Relaxed surfaces of PNO (Ima2)

Miller indices refer to the conventional cell with roughly a = 5.0 Å, b = 6.5 Å, c = 4.9 Å. A slab's termination, or an adsorbate's site, needn't be the most stable one. Unless it was free, the lattice is the bulk crystal's, which may come from another functional.

A (110) slab (16 N, 16 O and 16 P atoms), relaxed in r2SCAN with the first 22 atoms held:
48
Lattice="4.8801 0 0 0 8.2802 0 0 0 29.3581" pbc="T T F"
N 2.926 2.388 11.062
N 0.486 6.528 11.062
P 4.47 2.561 11.187
P 2.03 6.701 11.187
O 0.027 2.607 12.714
O 2.467 6.747 12.714
P 4.47 2.653 14.242
P 2.03 6.793 14.242
N 2.926 2.826 14.367
N 0.486 6.966 14.367
O 0.027 1.189 14.679
O 2.467 5.329 14.679
N 0.486 3.691 14.991
N 2.926 7.831 14.991
P 2.03 3.864 15.116
P 4.47 8.004 15.116
O 2.467 3.911 16.644
O 0.027 8.051 16.644
P 2.03 3.957 18.172
P 4.47 8.097 18.172
N 0.486 4.13 18.296
N 2.926 8.27 18.296
O 4.865 5.03 6.251
P 4.543 4.391 7.509
N 2.988 3.968 7.735
N 0.457 3.016 7.947
P 1.976 2.907 8.059
O 2.364 1.519 8.732
O 4.827 5.438 8.752
P 2.018 1.342 10.342
P 4.474 5.486 10.289
N 0.481 1.458 10.528
N 2.93 5.64 10.483
O 2.492 8.146 10.623
O 0.04 4.007 10.742
O 2.48 2.511 18.616
O 0.052 6.652 18.735
N 2.921 5.06 18.83
N 0.49 0.878 18.875
P 4.458 5.175 19.016
P 2.034 1.031 19.069
O 2.387 1.079 20.606
O 4.804 4.999 20.626
P 4.416 3.611 21.3
N 2.897 3.502 21.411
N 0.548 2.55 21.623
P 2.103 2.126 21.849
O 2.425 1.488 23.107

A (110) slab (8 N, 8 O and 8 P atoms), relaxed in r2SCAN with the first 10 atoms held:
24
Lattice="4.8056 0 0 -2.3278 4.2042 0 0 0 27.8304" pbc="T T F"
N 3.74 1.192 10.874
O 1.351 2.067 11.187
N -0.572 3.733 11.499
P 2.391 0.947 11.624
O 2.573 1.347 13.151
P 2.311 0.994 14.679
N -0.949 3.956 14.804
O 3.795 0.627 15.116
N 1.872 2.293 15.428
P 2.507 3.711 15.553
O -0.491 3.076 6.868
P 2.745 3.567 6.937
N 1.94 2.288 7.425
N -0.009 0.637 7.837
P 0.426 2.144 7.815
O 0.069 2.804 9.213
P -0.133 2.432 10.765
O -2.066 4.052 17.082
P 4.373 0.185 18.463
N -0.671 1.736 18.516
N 0.605 3.773 18.504
P -0.355 2.963 19.525
O -1.742 3.836 19.501
O 0.043 2.724 20.901

A (010) slab (10 N, 10 O and 10 P atoms), relaxed in r2SCAN with the first 16 atoms held:
30
Lattice="4.8464 0 0 0 4.8801 0 0 0 30.4244" pbc="T T F"
P 3.635 2.03 11.109
N 3.635 0.486 11.322
N 3.635 2.926 12.389
P 3.635 4.47 12.602
O 0 0.027 13.534
O 2.423 0.027 13.534
P 1.212 4.47 14.465
N 1.212 2.926 14.679
N 1.212 0.486 15.746
P 1.212 2.03 15.959
O 0 2.467 16.891
O 2.423 2.467 16.891
P 3.635 2.03 17.822
N 3.635 0.486 18.036
N 3.635 2.926 19.102
P 3.635 4.47 19.316
O 2.729 0.104 6.918
P 1.8 4.496 7.924
N 1.424 2.983 8.02
N 1.111 0.509 9.017
P 1.196 2.06 9.256
O 4.69 2.482 10.012
O 2.262 2.426 10.374
O 2.262 4.866 20.051
O 4.69 0.042 20.413
P 1.196 4.5 21.168
N 1.111 2.949 21.408
N 1.424 0.543 22.404
P 1.8 2.056 22.501
O 2.729 2.544 23.507

A (100) slab (10 N, 10 O and 10 P atoms), relaxed in r2SCAN with the first 8 atoms held:
30
Lattice="4.8801 0 0 0 6.7137 0 0 0 25.7559" pbc="T T F"
O 4.853 0 11.666
O 2.413 3.357 11.666
P 2.85 4.289 12.878
N 4.394 4.502 12.878
N 1.954 5.569 12.878
P 0.41 5.782 12.878
O 4.853 0 14.09
O 2.413 3.357 14.09
O 0.084 6.485 6.678
P 0.432 5.898 7.955
N 2.011 5.604 8.188
N 4.521 4.532 8.446
P 2.998 4.526 8.554
O 0.043 0.188 9.183
O 2.448 3.219 9.216
P 0.457 0.947 10.479
P 2.911 2.363 10.536
N 2.014 1.097 10.556
N 4.455 2.241 10.591
N 2.014 1.097 15.199
N 4.455 2.241 15.165
P 2.911 2.363 15.22
P 0.457 0.947 15.277
O 2.448 3.219 16.54
O 0.043 0.188 16.573
P 2.998 4.526 17.202
N 4.521 4.532 17.31
N 2.011 5.604 17.568
P 0.432 5.898 17.801
O 0.084 6.485 19.078
